Relaxed crystal structures

MnOCl2 (Immm), relaxed in r2SCAN+U+rVV10:
{"group": "Immm", "cell": {"a": 3.538, "b": 3.37, "c": 11.464}, "sites": [["Mn", "2a", 0, 0, 0], ["O", "2b", 0, 0.5, 0.5], ["Cl", "4j", 0.5, 0, 0.3593]]}

Mn2NCl (P-3m1), relaxed in r2SCAN+U+rVV10:
{"group": "P-3m1", "cell": {"a": 3.598, "c": 12.091}, "sites": [["Mn", "2d", "1/3", "2/3", 0.0768], ["Mn", "2d", "1/3", "2/3", 0.7422], ["N", "2d", "1/3", "2/3", 0.9015], ["Cl", "2d", "1/3", "2/3", 0.3746]]}

Mn4NCl5 (C222), relaxed in r2SCAN+U+rVV10:
{"group": "C222", "cell": {"a": 5.537, "b": 15.061, "c": 5.375}, "sites": [["Mn", "8l", 0.2063, 0.0808, 0.1986], ["N", "2a", 0, 0, 0], ["Cl", "2c", 0.5, 0, 0.5], ["Cl", "4g", 0, 0.3285, 0], ["Cl", "4h", 0, 0.1676, 0.5]]}

Rb2Mn2HCl5 (P4/mmm), relaxed in r2SCAN+U+rVV10:
{"group": "P4/mmm", "cell": {"a": 5.119, "c": 8.823}, "sites": [["Rb", "1c", 0.5, 0.5, 0], ["Rb", "1d", 0.5, 0.5, 0.5], ["Mn", "2g", 0, 0, 0.2113], ["H", "1a", 0, 0, 0], ["Cl", "1b", 0, 0, 0.5], ["Cl", "4i", 0, 0.5, 0.2285]]}

Mn4NCl5 (R3), relaxed in r2SCAN+U+rVV10:
{"group": "R3", "cell": {"a": 6.31, "c": 17.699}, "sites": [["Mn", "9b", 0.2899, -0.005, 0], ["Mn", "3a", 0, 0, 0.1533], ["N", "3a", 0, 0, 0.0443], ["Cl", "3a", 0, 0, 0.403], ["Cl", "3a", 0, 0, 0.7335], ["Cl", "9b", 0.6384, -0.0042, 0.9039]]}

Mn4NCl5 (C2/m), relaxed in r2SCAN+U+rVV10:
{"group": "C2/m", "cell": {"a": 15.901, "b": 3.475, "c": 7.004, "beta": 103.23}, "sites": [["Mn", "4i", 0.5014, 0, 0.2123], ["Mn", "4i", 0.1357, 0, 0.0713], ["N", "2a", 0, 0, 0], ["Cl", "2c", 0, 0, 0.5], ["Cl", "4i", 0.6643, 0, 0.3316], ["Cl", "4i", 0.6653, 0, 0.8353]]}

MgMn3NCl5 (P21/m), relaxed in r2SCAN+U+rVV10:
{"group": "P2_1/m", "cell": {"a": 12.414, "b": 3.506, "c": 9.783, "beta": 115.6}, "sites": [["Mg", "2e", 0.5807, 0.25, 0.9115], ["Mn", "2e", 0.9606, 0.25, 0.0788], ["Mn", "2e", 0.2211, 0.25, 0.2302], ["Mn", "2e", 0.9138, 0.25, 0.6336], ["N", "2e", 0.9142, 0.25, 0.8468], ["Cl", "2e", 0.258, 0.25, 0.9842], ["Cl", "2e", 0.6083, 0.25, 0.6814], ["Cl", "2e", 0.5716, 0.25, 0.1651], ["Cl", "2e", 0.9282, 0.25, 0.3239], ["Cl", "2e", 0.2378, 0.25, 0.499]]}

MgMn3AsCl5 (P21/m), relaxed in r2SCAN+U+rVV10:
{"group": "P2_1/m", "cell": {"a": 12.471, "b": 3.777, "c": 10.272, "beta": 115.33}, "sites": [["Mg", "2e", 0.5763, 0.25, 0.9129], ["Mn", "2e", 0.9499, 0.25, 0.0916], ["Mn", "2e", 0.2611, 0.25, 0.273], ["Mn", "2e", 0.8938, 0.25, 0.5696], ["As", "2e", 0.8979, 0.25, 0.8221], ["Cl", "2e", 0.2689, 0.25, 0.0008], ["Cl", "2e", 0.5812, 0.25, 0.6765], ["Cl", "2e", 0.5706, 0.25, 0.1529], ["Cl", "2e", 0.9329, 0.25, 0.3442], ["Cl", "2e", 0.2551, 0.25, 0.5228]]}

Mn2AsCl (P-3m1), relaxed in r2SCAN+U+rVV10:
{"group": "P-3m1", "cell": {"a": 4.274, "c": 12.034}, "sites": [["Mn", "2d", "1/3", "2/3", 0.0828], ["Mn", "2d", "1/3", "2/3", 0.6653], ["As", "2d", "1/3", "2/3", 0.8651], ["Cl", "2d", "1/3", "2/3", 0.4047]]}

Mn4NCl5 (C2/m), relaxed in r2SCAN+U+rVV10:
{"group": "C2/m", "cell": {"a": 11.536, "b": 10.867, "c": 6.237, "beta": 98.58}, "sites": [["Mn", "4g", 0, 0.1227, 0], ["Mn", "8j", 0.7843, 0.134, 0.2289], ["Mn", "4i", 0.7589, 0, 0.768], ["N", "4i", 0.8682, 0, 0.0713], ["Cl", "8j", 0.876, 0.3282, 0.1132], ["Cl", "8j", 0.8755, 0.1739, 0.6222], ["Cl", "4i", 0.3594, 0, 0.6123]]}

MgMn3NCl5 (P-1), relaxed in r2SCAN+U+rVV10:
{"group": "P-1", "cell": {"a": 5.888, "b": 6.296, "c": 10.759, "alpha": 90.04, "beta": 75.62, "gamma": 83.32}, "sites": [["Mg", "2i", 0.4978, 0.2637, 0.4216], ["Mn", "2i", 0.9994, 1.0266, 0.1198], ["Mn", "2i", 0.5236, 0.7991, 0.9407], ["Mn", "2i", 0.5787, 0.7647, 0.206], ["N", "2i", 0.736, 0.925, 0.0462], ["Cl", "2i", 0.7467, 0.9006, 0.383], ["Cl", "2i", 0.7558, 0.3812, 0.2179], ["Cl", "2i", 0.7428, 0.892, 0.7155], ["Cl", "2i", 0.7401, 0.386, 0.8806], ["Cl", "2i", 0.729, 0.3868, 0.559]]}

TlMnCl3 (Pm-3m), relaxed in r2SCAN+rVV10:
{"group": "Pm-3m", "cell": {"a": 4.964}, "sites": [["Tl", "1b", 0.5, 0.5, 0.5], ["Mn", "1a", 0, 0, 0], ["Cl", "3d", 0.5, 0, 0]]}
